Relaxed point defects in Cs8As21Sb3Mg32 (P4/mmm)

Each is one defect in a periodic cell, named by the atoms that it adds and removes. Nearby atoms may have rearranged, and its site needn't be the most stable one. Unless it was free, the lattice is the bulk crystal's, which may come from another functional.

One interstitial Sb atom (As21Cs8Mg32Sb4, charge -2, atomic moments summing to 0.4 μB), relaxed in r2SCAN:
65
Lattice="0 0 10.9237 12.755 0 0 0 12.755 0" pbc="T T T"
Cs 3.128 9.533 0.048
Cs 9.613 9.619 0.049
Cs 6.178 0.102 0.083
Cs 0.208 0.202 0.088
Cs 9.541 3.118 0.055
Cs 0.085 6.192 0.076
Cs 6.272 6.26 0.063
Sb 3.082 3.059 1.873
As 6.573 3.148 2.423
As 9.571 6.421 2.403
As 3.155 6.558 2.411
As 6.428 9.57 2.403
As 12.737 9.633 2.447
As 12.556 3.194 2.489
As 3.198 12.555 2.49
As 9.638 12.735 2.452
Mg 4.697 4.688 3.503
Mg 1.604 1.602 3.699
Mg 4.734 1.646 3.681
Mg 1.652 4.722 3.667
Mg 8.051 4.74 3.73
Mg 4.743 8.046 3.72
Mg 8.015 8.011 3.722
Mg 11.122 8.044 3.718
Mg 1.633 8.089 3.746
Mg 8.048 11.12 3.721
Mg 8.096 1.626 3.759
Mg 11.135 1.604 3.848
Mg 11.053 4.762 3.775
Mg 4.765 11.046 3.776
Mg 1.609 11.127 3.844
Mg 11.187 11.182 3.82
Sb 6.377 6.375 5.444
Sb 12.736 6.408 5.469
As 9.578 9.575 5.524
Sb 6.41 12.732 5.477
As 12.752 12.747 5.486
As 3.185 3.181 5.614
As 9.572 3.183 5.569
As 3.187 9.569 5.569
Mg 1.564 1.563 7.069
Mg 4.769 1.598 7.137
Mg 1.599 4.768 7.13
Mg 4.767 4.767 7.138
Mg 11.143 1.579 7.178
Mg 8.016 4.747 7.242
Mg 11.1 4.748 7.239
Mg 1.615 8.037 7.245
Mg 4.749 8.015 7.241
Mg 1.582 11.141 7.178
Mg 4.749 11.098 7.245
Mg 11.173 11.17 7.194
Mg 8.037 1.613 7.252
Mg 7.994 7.991 7.262
Mg 11.119 8.014 7.27
Mg 8.017 11.116 7.277
As 6.408 3.174 8.502
As 12.718 3.159 8.455
As 3.173 6.409 8.498
As 3.158 12.719 8.46
As 9.558 6.377 8.592
As 6.379 9.553 8.595
As 12.74 9.598 8.564
As 9.602 12.738 8.566
Cs 3.187 3.204 9.673

As in place of one Cs atom (As22Cs7Mg32Sb3, charge +2), loosely relaxed in r2SCAN:
64
Lattice="0 0 10.9237 12.755 0 0 0 12.755 0" pbc="T T T"
Cs 6.345 0.139 0.065
Cs 9.516 3.243 0.09
Cs 6.213 6.219 0.097
Cs 0.142 6.34 0.067
Cs 3.232 9.523 0.087
Cs 9.492 9.482 0.083
Cs 12.547 12.559 0.149
As 12.733 3.218 2.345
As 3.215 12.733 2.341
As 6.466 3.232 2.449
As 9.602 6.409 2.445
As 3.227 6.47 2.446
As 6.408 9.601 2.443
As 9.569 0.015 2.486
As 0.013 9.571 2.485
Mg 1.624 1.624 3.483
Mg 4.765 1.659 3.621
Mg 1.658 4.768 3.624
Mg 11.2 1.619 3.729
Mg 4.796 4.8 3.691
Mg 11.163 4.768 3.723
Mg 1.617 11.202 3.727
Mg 4.767 11.165 3.717
Mg 8.036 1.668 3.782
Mg 8.048 4.803 3.776
Mg 1.665 8.038 3.781
Mg 4.8 8.049 3.774
Mg 8.019 8.021 3.754
Mg 11.14 8.011 3.783
Mg 8.009 11.141 3.781
Mg 11.154 11.156 3.8
As 3.217 3.218 5.379
As 12.741 12.74 5.358
Sb 6.352 0.056 5.535
Sb 0.056 6.354 5.535
Sb 6.405 6.406 5.54
As 9.581 9.582 5.544
As 9.674 3.199 5.555
As 3.198 9.674 5.554
Mg 1.585 1.586 6.649
Mg 11.165 1.456 7.04
Mg 1.458 11.167 7.043
Mg 4.79 1.804 7.178
Mg 1.804 4.79 7.173
Mg 11.101 4.828 7.196
Mg 4.832 11.094 7.186
Mg 11.145 11.144 7.188
Mg 8.047 1.658 7.295
Mg 8.023 4.767 7.302
Mg 1.66 8.046 7.293
Mg 4.767 8.019 7.303
Mg 8.019 8.016 7.31
Mg 11.15 8.015 7.285
Mg 8.017 11.151 7.284
Mg 4.837 4.836 7.38
As 2.987 0.174 8.423
As 0.165 2.989 8.416
As 9.639 0.023 8.554
As 6.419 3.195 8.612
As 3.194 6.416 8.612
As 9.614 6.369 8.632
As 0.024 9.639 8.553
As 6.369 9.613 8.627
As 2.178 2.187 9.489

As in place of one Cs atom (As22Cs7Mg32Sb3, charge -2), relaxed in r2SCAN:
64
Lattice="0 0 10.9237 12.755 0 0 0 12.755 0" pbc="T T T"
Cs 12.749 6.368 0.037
Cs 12.73 12.67 0.034
As 6.533 7.639 1.186
As 6.458 3.172 2.287
As 3.111 0.089 2.443
Mg 5.406 5.54 2.361
As 9.814 6.232 2.403
As 2.995 6.432 2.374
As 12.727 9.603 2.431
As 9.63 12.722 2.411
As 0.095 3.106 2.467
As 6.263 9.754 2.451
Mg 7.949 7.79 3.378
Mg 8.024 1.599 3.647
Mg 4.704 1.858 3.71
Mg 8.109 4.702 3.682
Mg 1.561 8.025 3.747
Mg 4.675 8.025 3.675
Mg 11.144 7.961 3.747
Mg 8.083 11.089 3.747
Mg 11.203 1.549 3.764
Mg 1.795 4.687 3.802
Mg 11.284 4.674 3.771
Mg 11.163 11.135 3.816
Mg 1.527 11.2 3.757
Mg 4.567 11.208 3.768
Mg 1.578 1.566 3.906
Sb 6.352 6.336 5.351
As 9.574 9.528 5.428
Sb 6.347 12.741 5.371
As 9.579 3.119 5.459
Sb 0.029 6.347 5.529
As 3.116 9.568 5.482
As 12.719 12.708 5.512
As 3.098 3.075 5.59
Mg 4.73 4.706 7.116
Mg 7.957 7.949 7.128
Mg 1.551 1.534 7.209
Mg 11.137 1.535 7.162
Mg 4.691 1.566 7.206
Mg 7.986 1.582 7.177
Mg 7.945 4.742 7.192
Mg 11.104 4.714 7.226
Mg 4.772 7.929 7.205
Mg 11.11 7.963 7.217
Mg 1.547 11.12 7.179
Mg 4.718 11.096 7.189
Mg 7.983 11.1 7.15
Mg 11.138 11.116 7.155
Mg 1.6 4.683 7.267
Mg 1.61 7.962 7.274
As 6.368 9.568 8.45
As 6.345 3.122 8.475
As 3.188 6.316 8.523
As 9.532 6.344 8.493
As 12.712 9.555 8.538
As 3.138 12.681 8.54
As 9.549 12.702 8.492
As 12.691 3.104 8.555
Cs 6.344 0.018 10.892
Cs 3.167 3.204 10.891
Cs 9.408 3.385 10.871
Cs 3.458 9.269 10.89
Cs 9.436 9.402 10.892

As in place of one Cs atom (As22Cs7Mg32Sb3, charge -4), relaxed in r2SCAN:
64
Lattice="0 0 10.9237 12.755 0 0 0 12.755 0" pbc="T T T"
Cs 9.568 3.11 0.026
Cs 3.099 9.564 0.019
Cs 9.622 9.613 0.056
As 3.171 3.181 1.462
As 6.727 3.189 2.333
As 3.188 6.729 2.343
As 12.433 3.158 2.426
As 9.585 6.426 2.426
As 6.427 9.587 2.422
As 3.157 12.438 2.411
As 12.718 9.635 2.469
As 9.632 12.721 2.473
Mg 4.641 1.762 3.15
Mg 4.636 4.637 3.111
Mg 1.764 1.766 3.185
Mg 1.758 4.642 3.179
Mg 8.008 8.009 3.733
Mg 11.144 8.02 3.735
Mg 8.019 11.145 3.736
Mg 8.092 1.628 3.758
Mg 8.059 4.767 3.755
Mg 11.076 4.755 3.787
Mg 1.626 8.1 3.758
Mg 4.766 8.066 3.754
Mg 4.753 11.08 3.78
Mg 11.167 11.168 3.842
Mg 11.165 1.556 3.878
Mg 1.556 11.17 3.871
Sb 6.367 0.022 5.439
As 3.197 3.198 5.416
Sb 0.021 6.371 5.442
Sb 6.358 6.361 5.439
As 9.564 9.565 5.53
As 12.708 12.709 5.512
As 9.571 3.178 5.584
As 3.177 9.576 5.584
Mg 1.605 1.608 6.968
Mg 4.69 1.676 7.112
Mg 1.675 4.691 7.111
Mg 4.711 4.713 7.148
Mg 7.991 1.619 7.24
Mg 11.159 1.562 7.183
Mg 7.989 4.742 7.243
Mg 11.137 4.739 7.227
Mg 1.618 7.995 7.241
Mg 4.74 7.993 7.243
Mg 7.983 7.985 7.236
Mg 11.138 7.985 7.228
Mg 4.737 11.138 7.226
Mg 7.982 11.139 7.225
Mg 1.56 11.161 7.182
Mg 11.159 11.16 7.192
As 3.135 0.018 8.421
As 0.016 3.138 8.423
As 6.356 3.179 8.498
As 3.177 6.359 8.498
As 9.574 12.739 8.55
As 9.564 6.368 8.567
As 6.367 9.566 8.567
As 12.738 9.576 8.552
Cs 0.427 0.431 10.874
Cs 5.891 0.391 10.874
Cs 0.425 5.85 10.879
Cs 6.085 6.085 10.889

As in place of one Cs atom (As22Cs7Mg32Sb3, charge +1, atomic moments summing to 0.4 μB), loosely relaxed in r2SCAN:
64
Lattice="0 0 10.9237 12.755 0 0 0 12.755 0" pbc="T T T"
Cs 6.313 0.147 0.063
Cs 9.534 3.211 0.086
Cs 6.21 6.211 0.085
Cs 0.147 6.313 0.062
Cs 3.209 9.534 0.087
Cs 9.525 9.526 0.067
Cs 12.688 12.688 0.084
As 12.726 3.207 2.37
As 9.596 6.402 2.436
As 3.222 6.473 2.449
As 6.401 9.597 2.439
As 3.207 12.726 2.368
As 9.594 0.02 2.462
As 6.471 3.223 2.453
As 0.02 9.595 2.466
Mg 1.626 1.626 3.521
Mg 4.768 1.65 3.637
Mg 1.65 4.771 3.637
Mg 4.791 4.793 3.69
Mg 11.159 4.768 3.731
Mg 8.018 8.019 3.75
Mg 4.766 11.16 3.732
Mg 11.2 1.613 3.757
Mg 8.051 1.652 3.778
Mg 8.046 4.798 3.779
Mg 4.795 8.046 3.779
Mg 11.148 8.016 3.759
Mg 1.652 8.051 3.778
Mg 8.016 11.149 3.76
Mg 1.613 11.202 3.757
Mg 11.163 11.165 3.785
As 3.216 3.217 5.373
As 12.739 12.74 5.392
Sb 6.366 0.049 5.516
Sb 0.048 6.368 5.516
Sb 6.395 6.396 5.542
As 9.573 9.575 5.523
As 9.669 3.187 5.568
As 3.187 9.67 5.568
Mg 1.59 1.59 6.691
Mg 11.167 1.453 7.098
Mg 1.452 11.168 7.097
Mg 4.758 1.762 7.19
Mg 1.761 4.76 7.19
Mg 11.129 4.819 7.195
Mg 4.816 11.133 7.198
Mg 11.126 11.128 7.188
Mg 8.038 1.636 7.289
Mg 8.026 4.755 7.3
Mg 1.635 8.038 7.289
Mg 4.753 8.026 7.299
Mg 8.009 8.009 7.309
Mg 11.142 8.01 7.27
Mg 8.009 11.145 7.271
Mg 4.8 4.803 7.362
As 3.013 0.136 8.449
As 0.136 3.014 8.448
As 6.406 3.181 8.595
As 3.179 6.408 8.598
As 9.612 6.36 8.621
As 6.359 9.613 8.618
As 12.748 9.62 8.56
As 9.62 12.749 8.563
As 2.341 2.341 9.353

As in place of one Cs atom (As22Cs7Mg32Sb3, charge -1, atomic moments summing to 0.4 μB), loosely relaxed in r2SCAN:
64
Lattice="0 0 10.9237 12.755 0 0 0 12.755 0" pbc="T T T"
As 6.882 7.411 1.344
As 6.47 3.138 2.286
As 3.064 6.479 2.324
As 3.145 0.057 2.422
As 0.078 3.14 2.427
As 9.626 6.346 2.405
As 6.337 9.607 2.442
As 12.735 9.624 2.389
As 9.633 12.734 2.383
Mg 5.393 5.455 2.472
Mg 8.036 1.593 3.654
Mg 11.205 1.565 3.744
Mg 4.717 1.827 3.703
Mg 1.809 4.712 3.74
Mg 8.048 4.697 3.725
Mg 11.214 4.688 3.712
Mg 1.567 8.042 3.703
Mg 11.143 8.018 3.697
Mg 8.089 11.117 3.71
Mg 1.541 11.204 3.745
Mg 7.995 7.912 3.81
Mg 4.667 8.009 3.767
Mg 4.607 11.173 3.755
Mg 11.175 11.162 3.782
Mg 1.584 1.576 3.856
As 9.571 3.13 5.439
Sb 6.312 6.311 5.429
Sb 12.752 6.354 5.441
As 9.557 9.54 5.442
Sb 6.356 12.712 5.367
As 3.099 3.088 5.545
As 3.122 9.565 5.468
As 12.717 12.713 5.475
Mg 11.135 1.539 7.139
Mg 11.138 11.129 7.145
Mg 1.547 1.542 7.169
Mg 4.682 1.558 7.176
Mg 7.98 1.572 7.169
Mg 1.575 4.678 7.208
Mg 4.698 4.685 7.17
Mg 7.939 4.722 7.239
Mg 11.1 4.707 7.19
Mg 7.93 7.928 7.25
Mg 1.585 7.963 7.227
Mg 11.101 7.959 7.198
Mg 1.54 11.129 7.155
Mg 4.711 11.092 7.194
Mg 7.97 11.091 7.176
Mg 4.742 7.926 7.272
As 6.331 3.091 8.484
As 12.689 3.11 8.517
As 3.125 6.313 8.521
As 9.556 6.329 8.507
As 6.343 9.57 8.509
As 12.708 9.555 8.507
As 3.125 12.688 8.514
As 9.553 12.707 8.48
Cs 6.351 0.014 10.881
Cs 3.199 3.207 10.858
Cs 9.418 3.339 10.868
Cs 12.74 6.339 10.915
Cs 3.349 9.377 10.887
Cs 9.512 9.488 10.877
Cs 12.746 12.738 10.922

As in place of one Cs atom (As22Cs7Mg32Sb3, charge -3, atomic moments summing to 0.5 μB), relaxed in r2SCAN:
64
Lattice="0 0 10.9237 12.755 0 0 0 12.755 0" pbc="T T T"
Cs 9.568 3.117 0.007
Cs 3.109 9.568 0.007
Cs 9.622 9.619 0.022
As 3.139 3.145 1.518
As 6.624 3.143 2.329
As 3.142 6.639 2.334
As 12.535 3.207 2.412
As 9.571 6.412 2.393
As 6.416 9.572 2.392
As 12.735 9.642 2.438
As 3.207 12.521 2.411
As 9.641 12.741 2.438
Mg 4.627 4.634 3.175
Mg 1.749 1.742 3.324
Mg 4.682 1.712 3.453
Mg 1.717 4.69 3.459
Mg 8.089 1.616 3.738
Mg 8.022 4.753 3.709
Mg 4.752 8.03 3.712
Mg 7.998 7.999 3.713
Mg 11.137 8.026 3.703
Mg 1.615 8.098 3.741
Mg 8.026 11.14 3.703
Mg 11.192 1.58 3.824
Mg 11.071 4.768 3.76
Mg 4.767 11.066 3.762
Mg 1.58 11.188 3.825
Mg 11.181 11.183 3.811
Sb 6.367 0.021 5.437
Sb 6.339 6.341 5.414
Sb 0.02 6.37 5.437
As 3.194 3.194 5.466
As 9.571 3.179 5.525
As 3.178 9.572 5.535
As 9.567 9.568 5.491
As 12.741 12.742 5.467
Mg 1.601 1.602 7.025
Mg 11.164 1.567 7.147
Mg 8.001 1.62 7.222
Mg 4.703 1.661 7.177
Mg 1.66 4.704 7.176
Mg 4.72 4.721 7.193
Mg 7.987 4.74 7.212
Mg 11.127 4.736 7.208
Mg 1.619 8.003 7.226
Mg 4.737 7.988 7.215
Mg 7.977 7.979 7.205
Mg 11.129 7.994 7.215
Mg 4.733 11.128 7.211
Mg 7.992 11.13 7.214
Mg 1.567 11.165 7.151
Mg 11.168 11.168 7.154
As 12.748 3.142 8.441
As 3.141 12.752 8.444
As 6.379 3.176 8.511
As 3.175 6.377 8.512
As 9.556 6.366 8.537
As 6.365 9.557 8.539
As 12.739 9.588 8.519
As 9.586 12.741 8.515
Cs 6.002 0.285 10.891
Cs 0.415 0.415 10.896
Cs 0.297 5.994 10.891
Cs 6.121 6.125 10.889

As in place of one Mg atom (As22Cs8Mg31Sb3, charge +1), relaxed in r2SCAN:
64
Lattice="0 0 10.9237 12.755 0 0 0 12.755 0" pbc="T T T"
As 9.564 6.397 2.344
As 3.166 0.016 2.398
As 9.657 0.056 2.406
As 6.379 3.18 2.358
As 0.11 3.293 2.427
As 3.049 6.284 2.402
As 6.338 9.538 2.366
As 12.754 9.633 2.385
Mg 4.796 1.583 3.704
Mg 8.031 1.64 3.696
Mg 4.735 4.671 3.729
Mg 7.988 4.763 3.656
Mg 11.086 4.808 3.715
Mg 7.979 7.994 3.685
Mg 1.564 8.072 3.726
Mg 11.095 8.062 3.669
Mg 4.736 11.123 3.694
Mg 8.025 11.133 3.679
Mg 1.585 11.201 3.748
Mg 1.665 1.599 3.816
Mg 11.203 1.619 3.843
Mg 4.72 7.994 3.761
Mg 11.19 11.204 3.771
As 1.599 4.785 3.878
As 0.023 0.025 5.448
As 9.59 3.194 5.444
Sb 6.352 6.351 5.447
As 3.169 9.56 5.445
As 9.556 9.589 5.431
Sb 6.41 12.723 5.444
As 3.305 3.066 5.526
Sb 12.677 6.461 5.472
Mg 1.582 11.164 7.122
Mg 11.172 11.19 7.116
Mg 1.607 1.562 7.17
Mg 8.034 1.605 7.202
Mg 11.185 1.577 7.158
Mg 1.629 4.727 7.193
Mg 8.003 4.735 7.209
Mg 11.132 4.733 7.219
Mg 1.625 8.005 7.228
Mg 4.746 7.975 7.248
Mg 7.974 7.992 7.205
Mg 11.059 8.075 7.23
Mg 4.751 11.101 7.201
Mg 8.015 11.113 7.208
Mg 4.81 1.546 7.264
Mg 4.765 4.712 7.263
As 0.012 3.15 8.5
As 3.168 6.348 8.544
As 9.561 6.373 8.519
As 6.371 9.553 8.54
As 12.742 9.605 8.483
As 3.159 12.707 8.514
As 9.608 12.742 8.499
As 6.415 3.154 8.56
Cs 3.2 3.134 10.91
Cs 9.547 3.155 10.89
Cs 6.424 6.361 10.891
Cs 12.722 6.403 10.898
Cs 3.159 9.643 10.89
Cs 9.567 9.602 10.904
Cs 6.387 12.74 10.916
Cs 12.752 12.724 10.888

Sb in place of one Cs atom (As21Cs7Mg32Sb4, charge +2), loosely relaxed in r2SCAN:
64
Lattice="0 0 10.9237 12.755 0 0 0 12.755 0" pbc="T T T"
Cs 6.385 0.134 0.054
Cs 9.536 3.243 0.065
Cs 6.205 6.204 0.077
Cs 0.13 6.394 0.053
Cs 9.446 9.447 0.071
Cs 3.244 9.54 0.067
Cs 12.423 12.424 0.158
As 3.204 0.002 2.33
As 0.004 3.203 2.326
As 6.469 3.23 2.438
As 9.603 6.409 2.423
As 3.233 6.471 2.436
As 6.408 9.604 2.424
As 9.573 0.011 2.488
As 0.011 9.576 2.488
Mg 1.623 1.621 3.539
Mg 4.768 1.668 3.621
Mg 1.669 4.77 3.615
Mg 11.206 1.613 3.727
Mg 4.803 4.804 3.685
Mg 11.166 4.768 3.694
Mg 8.019 8.019 3.735
Mg 1.614 11.206 3.73
Mg 4.768 11.166 3.697
Mg 8.038 1.666 3.778
Mg 8.054 4.804 3.762
Mg 1.666 8.04 3.776
Mg 11.138 8.008 3.771
Mg 4.805 8.055 3.763
Mg 8.007 11.138 3.774
Mg 11.157 11.158 3.817
As 0.002 0.002 5.377
As 3.214 3.216 5.389
Sb 6.345 0.047 5.519
As 9.688 3.201 5.542
Sb 0.047 6.348 5.514
Sb 6.41 6.41 5.525
As 9.579 9.58 5.532
As 3.201 9.688 5.545
Mg 1.593 1.595 6.732
Mg 11.17 1.471 7.061
Mg 1.472 11.173 7.067
Mg 4.793 1.785 7.17
Mg 1.784 4.794 7.162
Mg 11.118 4.817 7.227
Mg 4.815 11.115 7.227
Mg 11.144 11.143 7.179
Mg 8.045 1.659 7.266
Mg 4.831 4.83 7.343
Mg 8.027 4.774 7.287
Mg 1.659 8.045 7.266
Mg 4.773 8.025 7.288
Mg 8.016 8.017 7.303
Mg 11.142 8.009 7.263
Mg 8.008 11.143 7.266
As 3.028 0.163 8.448
As 0.152 3.033 8.439
As 9.626 0.019 8.535
As 0.018 9.624 8.535
As 6.418 3.196 8.589
As 3.195 6.415 8.589
As 9.608 6.375 8.621
As 6.372 9.607 8.623
Sb 2.211 2.229 9.84

Sb in place of one Cs atom (As21Cs7Mg32Sb4, charge -2), loosely relaxed in r2SCAN:
64
Lattice="0 0 10.9237 12.755 0 0 0 12.755 0" pbc="T T T"
Cs 6.382 0.003 0.028
Cs 12.696 0.002 0.05
Sb 1.113 6.507 0.926
As 9.521 6.473 2.291
As 0.075 2.979 2.431
As 6.453 3.151 2.392
As 3.322 6.278 2.44
As 6.345 9.607 2.378
As 3.146 12.733 2.439
As 9.566 0.091 2.461
Mg 11.828 5.35 2.526
As 12.624 9.851 2.452
Mg 1.416 7.959 3.39
Mg 4.763 1.579 3.678
Mg 4.83 4.604 3.744
Mg 1.661 4.653 3.714
Mg 8.209 4.727 3.701
Mg 7.966 8.021 3.659
Mg 4.708 8.07 3.731
Mg 11.084 8.123 3.668
Mg 4.705 11.128 3.739
Mg 7.991 11.163 3.693
Mg 7.993 1.626 3.807
Mg 1.535 11.183 3.835
Mg 1.58 1.51 3.853
Mg 11.121 1.748 3.855
Mg 11.122 11.335 3.862
Sb 6.356 6.353 5.386
Sb 12.719 6.356 5.351
As 3.135 9.563 5.43
As 3.187 3.122 5.49
As 9.517 9.582 5.464
Sb 6.335 12.723 5.507
As 12.734 0.012 5.553
As 9.47 3.107 5.567
Mg 11.09 4.72 7.085
Mg 1.577 7.962 7.141
Mg 1.531 1.562 7.194
Mg 11.119 1.553 7.176
Mg 4.725 4.73 7.212
Mg 7.954 4.7 7.209
Mg 1.561 4.761 7.209
Mg 4.721 7.97 7.173
Mg 7.96 7.979 7.199
Mg 11.123 7.959 7.172
Mg 4.683 11.093 7.22
Mg 7.973 11.095 7.241
Mg 11.149 11.146 7.172
Mg 1.533 11.15 7.155
Mg 4.699 1.59 7.261
Mg 7.974 1.594 7.26
As 12.694 3.155 8.466
As 9.523 6.344 8.468
As 3.183 6.364 8.466
As 6.324 9.528 8.534
As 12.727 9.556 8.466
As 3.11 12.715 8.54
As 6.323 3.163 8.574
As 9.558 12.702 8.551
Cs 2.937 3.287 10.885
Cs 9.692 3.266 10.86
Cs 6.361 6.351 10.906
Cs 9.817 9.379 10.871
Cs 3.075 9.607 10.897

Sb in place of one Cs atom (As21Cs7Mg32Sb4, charge -4), loosely relaxed in r2SCAN:
64
Lattice="0 0 10.9237 12.755 0 0 0 12.755 0" pbc="T T T"
Cs 9.576 3.115 0.031
Cs 3.115 9.575 0.027
Cs 9.618 9.619 0.045
Sb 3.179 3.172 1.114
As 3.191 6.733 2.346
As 6.731 3.192 2.351
As 12.452 3.163 2.432
As 9.585 6.417 2.431
As 6.419 9.586 2.43
As 3.161 12.455 2.423
As 12.729 9.631 2.47
As 9.629 12.732 2.471
Mg 4.653 1.759 3.142
Mg 4.648 4.648 3.111
Mg 1.76 4.653 3.144
Mg 1.762 1.763 3.223
Mg 8.006 8.006 3.734
Mg 11.145 8.021 3.737
Mg 8.02 11.146 3.737
Mg 8.091 1.629 3.779
Mg 8.064 4.766 3.78
Mg 11.085 4.754 3.8
Mg 1.629 8.094 3.776
Mg 4.763 8.066 3.776
Mg 4.752 11.086 3.795
Mg 11.174 11.175 3.829
Mg 11.165 1.565 3.878
Mg 1.565 11.166 3.874
As 3.195 3.196 5.389
Sb 6.376 0.013 5.452
Sb 0.014 6.378 5.452
Sb 6.363 6.366 5.453
As 9.565 9.566 5.525
As 12.706 12.707 5.504
As 9.567 3.177 5.598
As 3.176 9.569 5.598
Mg 1.602 1.602 6.972
Mg 4.689 1.67 7.114
Mg 1.67 4.691 7.115
Mg 11.16 1.565 7.182
Mg 4.708 4.71 7.159
Mg 11.134 4.732 7.231
Mg 7.98 7.982 7.245
Mg 11.134 7.983 7.231
Mg 4.73 11.135 7.232
Mg 7.982 11.135 7.23
Mg 1.564 11.161 7.181
Mg 11.158 11.159 7.188
Mg 7.986 1.624 7.253
Mg 7.983 4.733 7.259
Mg 1.623 7.988 7.254
Mg 4.731 7.984 7.26
As 3.133 0.019 8.427
As 0.019 3.135 8.425
As 6.344 3.174 8.515
As 3.173 6.345 8.518
As 12.736 9.578 8.548
As 9.576 12.738 8.549
As 9.562 6.366 8.576
As 6.365 9.564 8.576
Cs 5.952 0.328 10.872
Cs 0.388 0.392 10.877
Cs 0.326 5.948 10.874
Cs 6.107 6.107 10.9

Sb in place of one Cs atom (As21Cs7Mg32Sb4, charge +1, atomic moments summing to 0.4 μB), loosely relaxed in r2SCAN:
64
Lattice="0 0 10.9237 12.755 0 0 0 12.755 0" pbc="T T T"
Cs 6.341 0.131 0.056
Cs 9.551 3.215 0.071
Cs 6.204 6.205 0.074
Cs 0.132 6.338 0.058
Cs 3.213 9.548 0.07
Cs 9.504 9.506 0.05
Cs 12.611 12.609 0.098
As 6.468 3.222 2.444
As 12.73 3.204 2.369
As 9.594 6.4 2.429
As 3.219 6.468 2.445
As 6.399 9.595 2.428
As 3.202 12.732 2.367
As 9.601 0.023 2.459
As 0.021 9.601 2.46
Mg 1.625 1.627 3.545
Mg 4.772 1.648 3.637
Mg 1.646 4.773 3.64
Mg 4.789 4.79 3.69
Mg 11.158 4.768 3.727
Mg 8.016 8.017 3.74
Mg 11.146 8.022 3.747
Mg 8.021 11.147 3.745
Mg 4.766 11.16 3.724
Mg 11.203 1.614 3.764
Mg 8.052 1.652 3.771
Mg 8.045 4.796 3.772
Mg 4.794 8.046 3.772
Mg 1.65 8.053 3.772
Mg 1.613 11.204 3.762
Mg 11.168 11.17 3.788
As 3.216 3.218 5.383
As 12.747 12.748 5.4
Sb 6.377 0.035 5.5
Sb 0.034 6.378 5.503
Sb 6.392 6.394 5.533
As 9.573 9.574 5.51
As 9.669 3.188 5.566
As 3.187 9.67 5.563
Mg 1.595 1.596 6.74
Mg 11.172 1.462 7.114
Mg 1.461 11.172 7.111
Mg 4.779 1.743 7.16
Mg 1.741 4.78 7.166
Mg 11.132 4.82 7.213
Mg 4.819 11.136 7.213
Mg 11.129 11.13 7.172
Mg 8.04 1.629 7.274
Mg 4.788 4.79 7.345
Mg 8.024 4.754 7.293
Mg 1.629 8.041 7.275
Mg 4.753 8.027 7.292
Mg 8.004 8.006 7.302
Mg 11.134 8.01 7.26
Mg 8.009 11.136 7.258
As 3.06 0.123 8.433
As 0.125 3.058 8.437
As 12.742 9.618 8.549
As 9.616 12.742 8.549
As 6.405 3.173 8.583
As 3.173 6.407 8.583
As 9.601 6.366 8.613
As 6.365 9.604 8.611
Sb 2.401 2.396 9.671

Sb in place of one Cs atom (As21Cs7Mg32Sb4, charge -1, atomic moments summing to 0.4 μB), relaxed in r2SCAN:
64
Lattice="0 0 10.9237 12.755 0 0 0 12.755 0" pbc="T T T"
Cs 6.414 0.007 0.004
Cs 12.701 12.741 0.006
Sb 0.937 6.709 1.055
As 9.498 6.478 2.288
As 9.594 0.068 2.432
As 0.103 3.017 2.378
As 6.428 3.176 2.379
As 3.217 6.354 2.447
As 6.358 9.611 2.352
As 12.731 9.69 2.444
As 3.161 12.741 2.405
Mg 11.726 5.288 2.658
Mg 4.768 1.59 3.67
Mg 4.798 4.631 3.732
Mg 8.181 4.734 3.695
Mg 7.963 8.029 3.661
Mg 4.741 8.091 3.709
Mg 11.087 8.07 3.691
Mg 4.73 11.142 3.708
Mg 8.006 11.161 3.68
Mg 1.595 1.518 3.812
Mg 8.002 1.628 3.774
Mg 11.14 1.742 3.808
Mg 1.636 4.654 3.766
Mg 1.534 8.013 3.775
Mg 1.583 11.189 3.796
Mg 11.146 11.272 3.805
Sb 12.695 6.324 5.411
Sb 6.329 6.359 5.379
As 3.15 9.558 5.449
As 9.531 9.574 5.441
As 3.181 3.135 5.47
As 9.485 3.111 5.531
Sb 6.343 12.723 5.481
As 12.739 12.752 5.478
Mg 11.114 1.545 7.138
Mg 11.073 4.697 7.134
Mg 1.531 11.148 7.139
Mg 11.144 11.146 7.135
Mg 1.532 1.551 7.16
Mg 4.706 1.59 7.237
Mg 7.98 1.595 7.236
Mg 1.558 4.735 7.245
Mg 4.72 4.726 7.215
Mg 7.947 4.696 7.189
Mg 1.561 7.948 7.228
Mg 4.715 7.962 7.202
Mg 7.955 7.977 7.187
Mg 11.104 7.961 7.202
Mg 4.701 11.099 7.219
Mg 7.978 11.097 7.224
As 12.695 3.114 8.475
As 3.176 6.344 8.509
As 9.5 6.338 8.474
As 6.334 9.53 8.528
As 12.714 9.577 8.469
As 3.109 12.718 8.512
As 9.566 12.7 8.521
As 6.324 3.158 8.556
Cs 9.667 3.255 10.844
Cs 2.989 3.27 10.882
Cs 6.376 6.357 10.891
Cs 9.759 9.412 10.865
Cs 3.142 9.634 10.872
